Relaxed point defects in Be2ZnTe3 (Cmc21)

Each is one defect in a periodic cell, named by the atoms that it adds and removes. Nearby atoms may have rearranged, and its site needn't be the most stable one. Unless it was free, the lattice is the bulk crystal's, which may come from another functional.

Sb in place of one Te atom (Be32SbTe47Zn16, charge -1), relaxed in r2SCAN+rVV10:
96
Lattice="12.2213 -7.0601 0 -12.2213 -7.0601 0 0 -7.0601 -13.4369" pbc="T T T"
Be -2.07 -18.802 -13.423
Be 2.072 -18.803 -13.423
Be -8.179 -15.275 -13.429
Be -4.042 -15.276 -13.427
Zn 0.004 -15.325 -13.419
Be 4.045 -15.275 -13.427
Be 8.182 -15.277 -13.429
Zn -6.111 -11.8 -13.418
Zn 6.12 -11.802 -13.418
Be -2.063 -11.746 -13.428
Be 2.066 -11.748 -13.43
Zn 0.004 -8.273 -13.4
Te -3.954 -15.225 -10.972
Te 3.957 -15.225 -10.971
Te -10.079 -11.705 -10.981
Te -2.154 -11.693 -10.972
Te 2.156 -11.694 -10.974
Te 10.081 -11.705 -10.981
Te -3.946 -8.162 -10.974
Te 3.948 -8.163 -10.974
Te 0 -15.417 -10.8
Te -6.111 -11.881 -10.799
Te 6.111 -11.88 -10.799
Te 0.001 -8.342 -10.797
Be -2.07 -16.501 -10.074
Be 2.07 -16.501 -10.075
Be -4.042 -12.953 -10.075
Be 4.042 -12.954 -10.075
Be -8.189 -12.947 -10.075
Zn 0.001 -12.896 -10.06
Be 8.189 -12.946 -10.076
Zn -6.102 -9.361 -10.062
Be -2.055 -9.422 -10.062
Be 2.055 -9.423 -10.062
Zn 6.104 -9.36 -10.061
Zn 0.001 -5.838 -9.938
Te -2.172 -16.536 -7.616
Te 2.175 -16.539 -7.618
Te -8.268 -13.006 -7.619
Te -3.95 -13.003 -7.618
Te 3.957 -13.001 -7.617
Te 8.272 -13.01 -7.621
Te -2.134 -9.473 -7.609
Te 2.138 -9.475 -7.609
Te 0.001 -12.821 -7.44
Te -6.106 -9.285 -7.442
Te 6.107 -9.285 -7.441
Sb 0 -5.707 -7.409
Zn 0.004 -15.36 -6.723
Be -4.042 -15.271 -6.724
Be 4.044 -15.27 -6.724
Be -10.176 -11.76 -6.717
Zn -6.118 -11.813 -6.725
Zn 6.126 -11.813 -6.723
Be 10.178 -11.758 -6.716
Be -2.066 -11.736 -6.722
Be 2.07 -11.738 -6.723
Be -4.027 -8.219 -6.726
Zn 0.003 -8.151 -6.739
Be 4.029 -8.217 -6.726
Te -2.154 -11.691 -4.256
Te 2.155 -11.691 -4.257
Te -8.261 -8.165 -4.257
Te -3.945 -8.158 -4.257
Te 3.947 -8.158 -4.257
Te 8.263 -8.166 -4.257
Te -2.159 -4.631 -4.244
Te 2.161 -4.63 -4.245
Te 0 -15.42 -4.09
Te -6.109 -11.885 -4.091
Te 6.109 -11.885 -4.09
Te 0.001 -8.365 -4.093
Be -4.042 -12.954 -3.359
Be 4.042 -12.954 -3.358
Be -10.151 -9.429 -3.35
Zn -6.098 -9.366 -3.351
Be -2.055 -9.419 -3.351
Be 2.056 -9.418 -3.351
Zn 6.099 -9.366 -3.351
Be -4.04 -5.885 -3.351
Be 4.04 -5.886 -3.35
Zn 0.001 -5.845 -3.363
Zn 0 -12.901 -3.345
Be 10.151 -9.43 -3.349
Te -2.155 -9.474 -0.891
Te 2.159 -9.476 -0.892
Te -8.265 -5.944 -0.897
Te -3.955 -5.945 -0.891
Te 3.961 -5.944 -0.89
Te 8.269 -5.947 -0.899
Te -2.151 -2.413 -0.89
Te 2.155 -2.415 -0.891
Te 0 -12.816 -0.725
Te -6.11 -9.284 -0.727
Te 6.11 -9.283 -0.728
Te 0 -5.752 -0.73

Sb in place of one Te atom (Be32SbTe47Zn16, charge +1), loosely relaxed in r2SCAN+rVV10:
96
Lattice="12.2213 -7.0601 0 -12.2213 -7.0601 0 0 -7.0601 -13.4369" pbc="T T T"
Zn -0.004 -15.364 -13.419
Be -8.184 -15.301 -13.435
Be -4.044 -15.307 -13.435
Zn -6.119 -11.834 -13.418
Be -2.074 -11.773 -13.434
Be 2.069 -11.771 -13.432
Zn 6.114 -11.835 -13.417
Zn -0.004 -8.304 -13.42
Te -3.957 -15.252 -10.973
Te 3.954 -15.246 -10.977
Te -10.075 -11.715 -11
Te -2.161 -11.719 -10.973
Te 2.159 -11.716 -10.971
Te 10.081 -11.723 -10.994
Te -3.954 -8.19 -10.975
Te 3.949 -8.187 -10.974
Te -0.002 -15.44 -10.797
Te -6.125 -11.911 -10.793
Te 6.126 -11.91 -10.793
Te -0.003 -8.373 -10.811
Be -2.069 -16.526 -10.084
Be 2.07 -16.519 -10.085
Be -8.207 -12.981 -10.081
Be -4.046 -12.984 -10.078
Be 4.047 -12.98 -10.078
Be 8.208 -12.984 -10.082
Zn -0.002 -12.913 -10.072
Be -2.063 -9.454 -10.072
Be 2.058 -9.45 -10.073
Zn -6.113 -9.383 -10.074
Zn 6.106 -9.383 -10.074
Zn 0.009 -5.858 -10.019
Te -2.159 -16.537 -7.62
Te 2.159 -16.518 -7.621
Te -8.354 -13.027 -7.62
Te -3.985 -13.023 -7.619
Te 3.978 -13.008 -7.621
Te 8.343 -13.031 -7.622
Te -2.154 -9.51 -7.616
Te 2.135 -9.5 -7.617
Te -0.006 -12.825 -7.451
Te -6.114 -9.297 -7.452
Te 6.103 -9.296 -7.454
Sb 0.012 -5.788 -7.471
Be -4.068 -15.264 -6.691
Zn -0.008 -15.324 -6.688
Be 4.053 -15.254 -6.697
Zn -6.154 -11.811 -6.701
Be -2.091 -11.751 -6.701
Zn 6.144 -11.809 -6.699
Be 2.07 -11.743 -6.701
Be -4.023 -8.229 -6.698
Zn -0.022 -8.232 -6.712
Be 4 -8.224 -6.698
Be -10.179 -11.654 -6.642
Be 10.135 -11.67 -6.635
Te -2.159 -11.713 -4.255
Te 2.152 -11.711 -4.255
Te -8.267 -8.179 -4.255
Te -3.956 -8.181 -4.253
Te 3.946 -8.177 -4.254
Te 8.259 -8.184 -4.252
Te -2.143 -4.643 -4.231
Te 2.143 -4.634 -4.232
Te -0.003 -15.425 -4.079
Te -6.123 -11.899 -4.091
Te 6.121 -11.899 -4.09
Te -0.005 -8.396 -4.088
Be -4.044 -12.977 -3.353
Be 4.042 -12.975 -3.355
Zn -0.004 -12.91 -3.335
Be -2.069 -9.451 -3.344
Be -10.158 -9.436 -3.331
Zn -6.115 -9.381 -3.335
Be 2.063 -9.45 -3.346
Zn 6.102 -9.382 -3.336
Be 10.156 -9.44 -3.333
Be -4.038 -5.926 -3.338
Zn 0.009 -5.901 -3.324
Be 4.037 -5.921 -3.34
Te -2.156 -9.5 -0.895
Te 2.148 -9.498 -0.898
Te -8.263 -5.973 -0.902
Te -3.964 -5.975 -0.887
Te 3.958 -5.971 -0.89
Te 8.257 -5.975 -0.9
Te -2.155 -2.441 -0.889
Te 2.149 -2.439 -0.887
Te -0.002 -12.839 -0.722
Te -6.116 -9.31 -0.719
Te 6.107 -9.31 -0.721
Te -0.003 -5.779 -0.711
Be -2.075 -11.77 -0.011
Be 2.071 -11.767 -0.015
Be 4.037 -8.243 -0.001
Be 8.178 -8.243 0

Sb in place of one Te atom (Be32SbTe47Zn16, atomic moments summing to 0.6 μB), relaxed in r2SCAN+rVV10:
96
Lattice="12.2213 -7.0601 0 -12.2213 -7.0601 0 0 -7.0601 -13.4369" pbc="T T T"
Zn 0.009 -15.354 -13.423
Be -8.177 -15.287 -13.433
Be -4.039 -15.293 -13.433
Be 4.046 -15.289 -13.434
Be 8.183 -15.29 -13.433
Zn -6.113 -11.827 -13.418
Be -2.065 -11.759 -13.433
Be 2.072 -11.759 -13.431
Zn 6.125 -11.825 -13.42
Zn 0.006 -8.296 -13.412
Te -3.956 -15.236 -10.975
Te 3.96 -15.233 -10.977
Te -10.072 -11.704 -10.996
Te -2.153 -11.703 -10.974
Te 2.157 -11.701 -10.972
Te 10.077 -11.705 -10.997
Te -3.952 -8.172 -10.975
Te 3.954 -8.173 -10.975
Te 0.003 -15.428 -10.8
Te -6.118 -11.898 -10.796
Te 6.123 -11.897 -10.797
Te 0.001 -8.35 -10.806
Be -2.068 -16.507 -10.082
Be 2.074 -16.504 -10.083
Be -8.199 -12.962 -10.079
Be -4.043 -12.965 -10.078
Be 4.047 -12.963 -10.079
Be 8.202 -12.961 -10.079
Zn 0.002 -12.905 -10.066
Zn -6.106 -9.372 -10.068
Be -2.058 -9.432 -10.073
Be 2.059 -9.43 -10.07
Zn 6.108 -9.373 -10.069
Zn 0.002 -5.826 -9.992
Te -2.158 -16.531 -7.619
Te 2.172 -16.527 -7.62
Te -8.316 -13.018 -7.617
Te -3.972 -13.014 -7.619
Te 3.975 -13.005 -7.621
Te 8.316 -13.021 -7.618
Te -2.146 -9.498 -7.616
Te 2.138 -9.491 -7.613
Te 0.001 -12.827 -7.446
Te -6.108 -9.292 -7.447
Te 6.109 -9.293 -7.448
Sb 0.008 -5.755 -7.448
Be -4.053 -15.269 -6.708
Zn 0.01 -15.344 -6.703
Be 4.056 -15.262 -6.71
Zn -6.144 -11.815 -6.709
Be -2.077 -11.75 -6.713
Zn 6.143 -11.813 -6.708
Be -10.17 -11.689 -6.671
Be 2.075 -11.745 -6.713
Be 10.156 -11.697 -6.667
Be -4.022 -8.229 -6.713
Zn -0.015 -8.2 -6.729
Be 4.018 -8.226 -6.713
Te -2.151 -11.701 -4.258
Te 2.156 -11.7 -4.258
Te -8.258 -8.17 -4.256
Te -3.951 -8.169 -4.257
Te 3.953 -8.167 -4.259
Te 8.262 -8.173 -4.256
Te -2.15 -4.631 -4.24
Te 2.16 -4.626 -4.239
Te 0.003 -15.42 -4.084
Te -6.113 -11.891 -4.09
Te 6.121 -11.891 -4.089
Te 0.002 -8.373 -4.089
Be -4.039 -12.962 -3.36
Be 4.045 -12.961 -3.36
Be -2.06 -9.431 -3.352
Be 2.064 -9.43 -3.353
Zn 0.003 -12.901 -3.341
Be -10.15 -9.425 -3.342
Zn -6.103 -9.372 -3.342
Zn 6.106 -9.372 -3.342
Be 10.156 -9.427 -3.343
Be -4.036 -5.905 -3.346
Zn 0.01 -5.858 -3.348
Be 4.043 -5.903 -3.347
Te -2.15 -9.485 -0.898
Te 2.161 -9.487 -0.9
Te -8.261 -5.96 -0.904
Te -3.955 -5.962 -0.891
Te 3.964 -5.957 -0.891
Te 8.269 -5.963 -0.904
Te -2.149 -2.427 -0.892
Te 2.158 -2.427 -0.892
Te 0.003 -12.83 -0.725
Te -6.109 -9.299 -0.722
Te 6.114 -9.3 -0.722
Te 0.004 -5.768 -0.723
Be -2.068 -11.755 -0.007
Be 2.075 -11.755 -0.006
